Relaxed structures from a DFT study of interstitial Ge at the 90° Shockley partial in Ge (Fd-3m)

They can include metastable forms and reference structures, such as a clean host or a free molecule. Learned potentials proposed many of the starting structures, and made any amorphous part.

The defect in the dipole's cell (Ge577, charge +2), relaxed in r2SCAN:
577
Lattice="19.6782 -19.7375 0.0104 21.9969 19.7375 -0.0297 0 0 16.0607" pbc="T T T"
Ge 20.52 -16.856 0.025
Ge 22.8 -16.018 0.019
Ge 15.743 -13.56 0.017
Ge 22.7 -13.56 0.012
Ge 18.061 -12.735 0.017
Ge 24.98 -12.696 0.008
Ge 11.007 -10.293 0.018
Ge 18.023 -10.268 0.012
Ge 24.947 -10.254 0.004
Ge 20.345 -9.452 0.008
Ge 20.37 -6.989 0.008
Ge 27.264 -6.999 -0.007
Ge 15.73 -6.161 0.002
Ge 22.694 -6.167 0.003
Ge 29.572 -6.199 0.014
Ge 8.613 -6.146 0.011
Ge 29.604 -3.754 0.024
Ge 36.327 -3.801 0.002
Ge 8.53 -3.67 0.001
Ge 15.831 -3.691 0.003
Ge 22.794 -3.706 0.003
Ge 3.84 -2.883 0.027
Ge 18.201 -2.88 0.001
Ge 25.125 -2.882 -0.007
Ge 18.515 -0.427 0.009
Ge 20.847 0.419 -0.01
Ge 35.537 2.832 0.025
Ge 7.678 2.914 -0.003
Ge 21.146 2.872 0
Ge 14.359 3.018 0.016
Ge 30.61 3.58 0.03
Ge 23.493 3.702 -0.003
Ge 37.841 3.713 0.005
Ge 16.66 3.765 0.001
Ge 30.651 6.085 0.008
Ge 16.721 6.202 0.005
Ge 23.607 6.163 -0.001
Ge 32.995 6.939 -0.004
Ge 19.024 7.011 -0.003
Ge 25.948 6.972 -0.001
Ge 25.982 9.441 -0.001
Ge 12.159 9.453 -0.014
Ge 19.046 9.46 0.003
Ge 14.458 10.252 0.021
Ge 21.353 10.275 -0.002
Ge 28.315 10.256 0.008
Ge 21.322 12.731 0.002
Ge 28.292 12.735 -0.003
Ge 16.721 13.503 -0.007
Ge 23.626 13.558 -0.005
Ge 23.534 16.017 -0.002
Ge 18.901 16.826 -0.005
Ge 31.916 -2.995 0.146
Ge 3.516 -0.419 0.093
Ge 1.158 0.417 0.056
Ge 7.954 0.446 0.075
Ge 14.433 12.684 0.054
Ge 13.925 0.641 0.274
Ge 32.493 -0.66 0.681
Ge 11.607 0.646 1.305
Ge 34.79 -0.633 1.753
Ge 11.046 2.998 1.842
Ge 12.198 -6.085 1.944
Ge 12.234 -3.58 1.875
Ge 28.792 -0.457 1.949
Ge 24.326 0.406 1.937
Ge 8.719 7.062 1.938
Ge 17.059 -16.853 2.029
Ge 19.352 -16.014 2.029
Ge 19.241 -13.557 2.021
Ge 26.127 -13.53 2
Ge 14.507 -12.793 2.021
Ge 21.543 -12.733 2.017
Ge 14.503 -10.297 2.011
Ge 21.504 -10.275 2.012
Ge 28.376 -10.254 1.982
Ge 16.841 -9.464 2.021
Ge 30.69 -9.501 2
Ge 9.837 -9.435 2.026
Ge 23.806 -9.442 2.012
Ge 30.68 -7.083 2.005
Ge 16.873 -6.984 2.022
Ge 23.829 -6.991 2.009
Ge 9.845 -6.926 2.013
Ge 19.217 -6.172 2.016
Ge 26.139 -6.175 2
Ge 5.039 -3.695 2.042
Ge 19.321 -3.704 2.02
Ge 26.226 -3.722 2.001
Ge 35.22 -3.022 2.024
Ge 21.668 -2.877 2.007
Ge 28.538 -2.918 2.035
Ge 7.36 -2.831 2.047
Ge 14.677 -2.818 1.987
Ge 21.956 -0.422 1.99
Ge 17.488 0.424 2.038
Ge 39.376 0.42 2.006
Ge 4.274 2.883 2.02
Ge 17.716 2.882 2.015
Ge 24.65 2.858 1.991
Ge 34.171 3.536 2.009
Ge 27.042 3.647 1.985
Ge 20.036 3.71 2.009
Ge 6.517 3.766 1.983
Ge 13.274 3.895 1.997
Ge 27.125 6.127 1.995
Ge 34.162 6.057 1.996
Ge 20.142 6.169 2.009
Ge 13.3 6.3 2.011
Ge 29.487 6.92 2.031
Ge 15.609 7.032 2.013
Ge 22.463 6.993 2.005
Ge 29.508 9.425 2.012
Ge 15.612 9.459 2.024
Ge 22.499 9.454 2.01
Ge 17.903 10.281 2.013
Ge 24.821 10.276 2.004
Ge 17.866 12.724 2.017
Ge 24.798 12.742 2.007
Ge 20.154 13.551 2.007
Ge 27.119 13.574 2.006
Ge 20.057 16.001 2.003
Ge 22.337 16.842 1.999
Ge 22.025 19.304 2.011
Ge 32.969 -6.292 2.099
Ge 15.176 -0.386 2.085
Ge 4.679 0.432 2.1
Ge 31.71 2.758 2.098
Ge 32.956 -3.871 2.151
Ge 7.092 -0.36 2.202
Ge 31.085 0.353 2.379
Ge 11.743 -0.36 3.608
Ge 11.133 -2.768 3.911
Ge 27.655 0.376 3.931
Ge 35.772 0.355 3.851
Ge 9.892 3.85 3.862
Ge 9.874 6.273 3.922
Ge 20.523 -16.854 4.034
Ge 22.801 -16.013 4.034
Ge 15.733 -13.581 4.021
Ge 22.694 -13.562 4.024
Ge 18.053 -12.75 4.024
Ge 24.981 -12.732 4.018
Ge 11.007 -10.299 4.027
Ge 18.023 -10.283 4.021
Ge 24.938 -10.289 4.014
Ge 20.344 -9.462 4.019
Ge 27.23 -9.473 3.996
Ge 13.335 -9.428 4.009
Ge 20.373 -7 4.018
Ge 27.228 -7.047 4.006
Ge 13.351 -6.924 3.986
Ge 29.538 -6.319 4.007
Ge 22.692 -6.17 4.014
Ge 8.685 -6.059 4.032
Ge 15.712 -6.131 4.027
Ge 29.561 -3.915 4.015
Ge 22.792 -3.713 4.01
Ge 15.785 -3.65 4.034
Ge 8.675 -3.538 4.026
Ge 3.803 -2.892 4.037
Ge 18.178 -2.864 4.028
Ge 25.112 -2.889 4.001
Ge 3.476 -0.429 4.044
Ge 25.34 -0.433 3.98
Ge 38.182 -0.441 3.952
Ge 1.147 0.421 4.025
Ge 20.863 0.418 4.031
Ge 28.155 2.807 4.027
Ge 35.496 2.824 3.981
Ge 14.294 2.906 3.982
Ge 21.159 2.872 4.013
Ge 7.628 3.013 4.016
Ge 16.605 3.712 4.018
Ge 23.507 3.699 3.999
Ge 37.817 3.688 3.991
Ge 16.698 6.165 4.021
Ge 23.619 6.165 4.006
Ge 32.995 6.931 4.008
Ge 19.005 6.989 4.016
Ge 25.964 6.979 3.999
Ge 12.161 7.067 4.014
Ge 19.033 9.443 4.02
Ge 12.153 9.485 4.02
Ge 26.002 9.457 4.005
Ge 14.466 10.236 4.039
Ge 21.338 10.269 4.016
Ge 28.341 10.289 4.012
Ge 21.305 12.727 4.017
Ge 28.342 12.786 4.007
Ge 16.716 13.524 4.034
Ge 23.609 13.549 4.011
Ge 23.505 16.006 4.008
Ge 18.902 16.845 4.008
Ge 36.333 -3.771 4.059
Ge 18.494 -0.411 4.085
Ge 14.036 0.444 4.064
Ge 30.595 3.58 4.121
Ge 30.643 6.083 4.071
Ge 14.45 12.657 4.071
Ge 31.791 -3.02 4.162
Ge 8.057 0.626 4.303
Ge 31.224 -0.667 4.665
Ge 10.365 0.637 5.343
Ge 28.916 -0.66 5.731
Ge 10.926 2.979 5.871
Ge 17.031 -16.863 6.029
Ge 19.333 -16.029 6.037
Ge 19.229 -13.569 6.034
Ge 26.125 -13.515 6.039
Ge 14.558 -12.737 6.026
Ge 21.533 -12.745 6.033
Ge 14.529 -10.26 6.013
Ge 21.492 -10.288 6.03
Ge 28.383 -10.266 5.999
Ge 23.795 -9.463 6.021
Ge 30.683 -9.471 6.035
Ge 9.837 -9.444 6.036
Ge 16.862 -9.446 6.025
Ge 30.674 -7.052 6.038
Ge 16.889 -6.978 6.022
Ge 23.81 -7.016 6.022
Ge 9.845 -6.939 6.036
Ge 19.23 -6.169 6.023
Ge 26.115 -6.213 6.012
Ge 12.193 -6.093 6.01
Ge 26.168 -3.777 6.012
Ge 5.022 -3.716 6.03
Ge 19.335 -3.707 6.022
Ge 12.222 -3.591 5.986
Ge 28.469 -3.034 5.991
Ge 21.681 -2.876 6.018
Ge 35.158 -2.916 6.039
Ge 7.323 -2.827 6.021
Ge 21.972 -0.424 6.03
Ge 34.886 -0.449 5.97
Ge 24.304 0.422 6.003
Ge 39.341 0.409 5.966
Ge 4.279 2.896 6.029
Ge 17.703 2.873 6.028
Ge 24.626 2.873 6.018
Ge 13.235 3.741 5.998
Ge 20.033 3.699 6.018
Ge 26.998 3.686 6.007
Ge 34.312 3.682 6.009
Ge 6.528 3.789 6.044
Ge 13.268 6.187 6.007
Ge 20.141 6.161 6.021
Ge 27.107 6.154 6.019
Ge 34.233 6.154 6.009
Ge 8.734 7.041 5.956
Ge 15.574 6.989 6.029
Ge 22.465 6.982 6.015
Ge 29.462 6.959 6.045
Ge 15.593 9.429 6.046
Ge 22.5 9.444 6.018
Ge 29.498 9.449 6.03
Ge 17.89 10.259 6.03
Ge 24.821 10.262 6.015
Ge 17.86 12.708 6.036
Ge 24.793 12.729 6.012
Ge 20.146 13.555 6.023
Ge 27.111 13.555 6.012
Ge 20.056 16.013 6.02
Ge 22.34 16.848 6.017
Ge 22.035 19.313 5.997
Ge 32.975 -6.282 6.08
Ge 32.947 -3.863 6.117
Ge 14.632 -2.816 6.068
Ge 6.812 -0.389 6.129
Ge 4.512 0.43 6.068
Ge 17.316 0.429 6.095
Ge 31.994 2.801 6.092
Ge 14.892 -0.348 6.204
Ge 32.592 0.392 6.352
Ge 10.233 -0.393 7.621
Ge 27.918 0.338 7.817
Ge 10.854 -2.805 7.917
Ge 25.493 -0.441 7.949
Ge 36.019 0.42 7.945
Ge 9.894 3.839 7.912
Ge 20.518 -16.858 8.044
Ge 22.798 -16.02 8.045
Ge 15.746 -13.553 8.039
Ge 22.698 -13.564 8.04
Ge 18.064 -12.731 8.043
Ge 24.976 -12.7 8.038
Ge 11.008 -10.291 8.047
Ge 18.024 -10.266 8.039
Ge 24.942 -10.26 8.033
Ge 13.346 -9.455 8.024
Ge 20.346 -9.451 8.037
Ge 27.243 -9.448 8.007
Ge 13.377 -6.966 8.002
Ge 20.37 -6.989 8.037
Ge 27.252 -7.012 8.021
Ge 15.731 -6.161 8.032
Ge 22.694 -6.168 8.031
Ge 29.56 -6.224 8.042
Ge 8.614 -6.146 8.041
Ge 29.572 -3.786 8.038
Ge 36.298 -3.753 8.043
Ge 8.532 -3.671 8.031
Ge 15.832 -3.691 8.033
Ge 22.792 -3.707 8.03
Ge 18.203 -2.881 8.031
Ge 25.123 -2.886 8.017
Ge 18.516 -0.428 8.039
Ge 38.321 -0.44 8.011
Ge 20.849 0.418 8.017
Ge 28.191 2.803 7.976
Ge 35.551 2.849 8.004
Ge 7.678 2.915 8.027
Ge 21.147 2.87 8.031
Ge 14.359 3.019 8.047
Ge 30.604 3.58 8.002
Ge 23.494 3.701 8.026
Ge 37.855 3.723 8.019
Ge 16.66 3.765 8.033
Ge 30.65 6.088 8.039
Ge 16.721 6.202 8.037
Ge 23.607 6.162 8.029
Ge 9.867 6.26 7.966
Ge 32.997 6.94 8.012
Ge 12.166 7.035 8.009
Ge 19.025 7.009 8.029
Ge 25.948 6.973 8.028
Ge 25.983 9.442 8.028
Ge 12.158 9.456 8.016
Ge 19.047 9.458 8.035
Ge 21.352 10.277 8.025
Ge 28.315 10.256 8.039
Ge 21.321 12.734 8.023
Ge 28.293 12.735 8.027
Ge 16.706 13.534 8.038
Ge 23.625 13.559 8.022
Ge 23.533 16.019 8.019
Ge 18.888 16.833 8.027
Ge 31.881 -3.041 8.146
Ge 3.838 -2.882 8.053
Ge 3.513 -0.418 8.111
Ge 1.154 0.415 8.057
Ge 7.955 0.447 8.103
Ge 14.458 10.254 8.053
Ge 14.429 12.687 8.085
Ge 13.925 0.641 8.306
Ge 32.364 -0.685 8.576
Ge 11.607 0.647 9.336
Ge 34.684 -0.547 9.756
Ge 12.234 -3.58 9.906
Ge 11.046 2.999 9.872
Ge 17.074 -16.851 10.042
Ge 19.242 -13.555 10.048
Ge 26.127 -13.53 10.03
Ge 14.522 -12.788 10.048
Ge 21.546 -12.733 10.046
Ge 14.504 -10.289 10.043
Ge 21.501 -10.277 10.042
Ge 28.376 -10.253 10.012
Ge 16.844 -9.463 10.05
Ge 30.69 -9.5 10.032
Ge 23.804 -9.447 10.042
Ge 30.676 -7.081 10.038
Ge 23.822 -6.997 10.04
Ge 9.845 -6.927 10.044
Ge 19.218 -6.173 10.046
Ge 26.132 -6.189 10.031
Ge 12.198 -6.085 9.974
Ge 26.204 -3.738 10.03
Ge 21.669 -2.878 10.037
Ge 14.677 -2.818 10.017
Ge 28.683 -0.504 9.973
Ge 21.956 -0.423 10.018
Ge 24.327 0.405 9.962
Ge 39.42 0.428 9.998
Ge 4.273 2.883 10.046
Ge 17.717 2.881 10.045
Ge 24.65 2.857 10.021
Ge 27.044 3.646 10.01
Ge 34.217 3.565 10
Ge 20.037 3.707 10.039
Ge 6.517 3.766 10.012
Ge 13.274 3.897 10.028
Ge 27.125 6.127 10.023
Ge 34.165 6.097 10.031
Ge 20.144 6.164 10.038
Ge 13.3 6.302 10.041
Ge 15.609 7.035 10.044
Ge 22.464 6.993 10.034
Ge 8.72 7.063 9.968
Ge 29.508 9.424 10.043
Ge 22.501 9.455 10.036
Ge 17.902 10.283 10.041
Ge 24.822 10.276 10.033
Ge 17.866 12.73 10.041
Ge 24.799 12.743 10.033
Ge 20.16 13.544 10.032
Ge 27.119 13.576 10.035
Ge 20.067 15.993 10.017
Ge 22.344 16.84 10.024
Ge 22.056 19.304 10.026
Ge 19.366 -16.01 10.055
Ge 9.838 -9.437 10.057
Ge 16.873 -6.982 10.053
Ge 32.965 -6.284 10.128
Ge 5.04 -3.693 10.067
Ge 19.321 -3.704 10.05
Ge 28.521 -2.964 10.063
Ge 35.173 -2.962 10.076
Ge 7.361 -2.83 10.075
Ge 15.176 -0.387 10.116
Ge 4.68 0.432 10.121
Ge 17.489 0.423 10.068
Ge 31.683 2.771 10.112
Ge 29.487 6.917 10.063
Ge 15.611 9.463 10.056
Ge 32.928 -3.857 10.175
Ge 7.092 -0.359 10.229
Ge 30.987 0.307 10.343
Ge 33.41 0.98 11.489
Ge 11.742 -0.359 11.639
Ge 11.132 -2.768 11.941
Ge 9.892 3.852 11.893
Ge 24.983 -12.732 12.048
Ge 24.937 -10.289 12.046
Ge 27.23 -9.474 12.028
Ge 13.335 -9.428 12.042
Ge 20.369 -7.002 12.049
Ge 27.225 -7.048 12.039
Ge 13.35 -6.923 12.017
Ge 29.536 -6.32 12.043
Ge 22.689 -6.174 12.047
Ge 22.787 -3.716 12.042
Ge 25.109 -2.895 12.037
Ge 38.38 -0.479 11.999
Ge 25.32 -0.437 12.014
Ge 36.024 0.333 11.965
Ge 1.164 0.423 12.048
Ge 27.633 0.383 11.975
Ge 35.505 2.842 12.049
Ge 14.294 2.907 12.012
Ge 21.16 2.871 12.043
Ge 7.626 3.014 12.046
Ge 16.605 3.711 12.047
Ge 23.508 3.698 12.029
Ge 37.872 3.684 12.021
Ge 23.619 6.165 12.035
Ge 9.875 6.275 11.953
Ge 19.007 6.985 12.043
Ge 25.964 6.978 12.03
Ge 12.163 7.07 12.045
Ge 19.037 9.438 12.044
Ge 26.002 9.458 12.035
Ge 21.341 10.266 12.044
Ge 28.34 10.29 12.042
Ge 21.312 12.723 12.044
Ge 28.341 12.788 12.037
Ge 23.614 13.547 12.039
Ge 23.512 16.004 12.034
Ge 18.936 16.802 12.041
Ge 20.526 -16.853 12.065
Ge 22.805 -16.012 12.064
Ge 15.731 -13.579 12.056
Ge 22.696 -13.561 12.055
Ge 18.06 -12.756 12.056
Ge 11.005 -10.297 12.061
Ge 18.02 -10.284 12.053
Ge 20.343 -9.466 12.05
Ge 8.684 -6.058 12.063
Ge 15.712 -6.132 12.058
Ge 29.553 -3.916 12.059
Ge 36.334 -3.747 12.081
Ge 15.785 -3.65 12.065
Ge 8.673 -3.537 12.056
Ge 3.808 -2.892 12.065
Ge 18.179 -2.865 12.058
Ge 3.489 -0.427 12.072
Ge 18.495 -0.411 12.116
Ge 14.035 0.445 12.094
Ge 20.866 0.416 12.061
Ge 28.149 2.81 12.058
Ge 30.643 6.079 12.104
Ge 16.698 6.165 12.05
Ge 32.994 6.932 12.053
Ge 12.154 9.49 12.052
Ge 14.467 10.248 12.07
Ge 14.45 12.673 12.103
Ge 16.72 13.538 12.053
Ge 31.784 -3.023 12.198
Ge 30.599 3.567 12.174
Ge 8.054 0.626 12.332
Ge 31.198 -0.678 12.737
Ge 10.363 0.637 13.374
Ge 28.871 -0.644 13.79
Ge 10.925 2.979 13.902
Ge 14.529 -10.26 14.046
Ge 28.385 -10.262 14.031
Ge 26.117 -6.211 14.047
Ge 12.192 -6.093 14.042
Ge 26.168 -3.774 14.049
Ge 12.22 -3.59 14.017
Ge 28.474 -3.03 14.039
Ge 34.946 -0.46 14.015
Ge 24.301 0.423 14.044
Ge 39.421 0.423 14.037
Ge 24.626 2.874 14.049
Ge 13.234 3.741 14.028
Ge 20.033 3.699 14.048
Ge 26.998 3.685 14.047
Ge 13.268 6.186 14.037
Ge 27.107 6.154 14.049
Ge 8.736 7.043 13.987
Ge 22.466 6.982 14.045
Ge 22.5 9.444 14.049
Ge 17.894 10.253 14.05
Ge 24.822 10.262 14.045
Ge 17.869 12.699 14.049
Ge 24.793 12.729 14.044
Ge 27.111 13.556 14.043
Ge 22.358 16.843 14.048
Ge 22.09 19.311 14.037
Ge 17.045 -16.86 14.082
Ge 19.348 -16.024 14.073
Ge 19.233 -13.564 14.07
Ge 26.127 -13.513 14.071
Ge 14.559 -12.739 14.065
Ge 21.538 -12.742 14.065
Ge 21.493 -10.285 14.062
Ge 23.797 -9.462 14.053
Ge 30.686 -9.466 14.067
Ge 9.835 -9.443 14.07
Ge 16.862 -9.448 14.058
Ge 16.888 -6.978 14.053
Ge 23.81 -7.014 14.055
Ge 30.678 -7.045 14.074
Ge 9.844 -6.938 14.067
Ge 32.977 -6.267 14.115
Ge 19.229 -6.17 14.055
Ge 5.022 -3.715 14.062
Ge 19.334 -3.708 14.053
Ge 21.68 -2.877 14.051
Ge 35.176 -2.931 14.078
Ge 7.322 -2.826 14.052
Ge 14.631 -2.816 14.098
Ge 21.97 -0.424 14.064
Ge 4.509 0.43 14.104
Ge 17.317 0.428 14.125
Ge 4.278 2.897 14.062
Ge 17.703 2.873 14.058
Ge 34.316 3.683 14.087
Ge 6.528 3.79 14.075
Ge 20.141 6.161 14.051
Ge 34.234 6.157 14.054
Ge 15.574 6.99 14.058
Ge 29.462 6.958 14.08
Ge 15.594 9.431 14.074
Ge 29.498 9.448 14.058
Ge 20.158 13.541 14.055
Ge 20.078 15.995 14.063
Ge 32.95 -3.843 14.165
Ge 6.81 -0.388 14.162
Ge 14.892 -0.348 14.234
Ge 31.997 2.798 14.158
Ge 32.623 0.377 14.443
Ge 10.231 -0.393 15.653
Ge 10.853 -2.805 15.948
Ge 27.917 0.351 15.888
Ge 9.894 3.838 15.943
Ge 27.25 -9.438 16.038
Ge 13.377 -6.967 16.032
Ge 25.497 -0.437 15.987
Ge 38.352 -0.444 16.036
Ge 36.053 0.398 16.009
Ge 28.197 2.813 16.013
Ge 9.867 6.259 15.997
Ge 12.166 7.033 16.039
Ge 13.345 -9.456 16.056
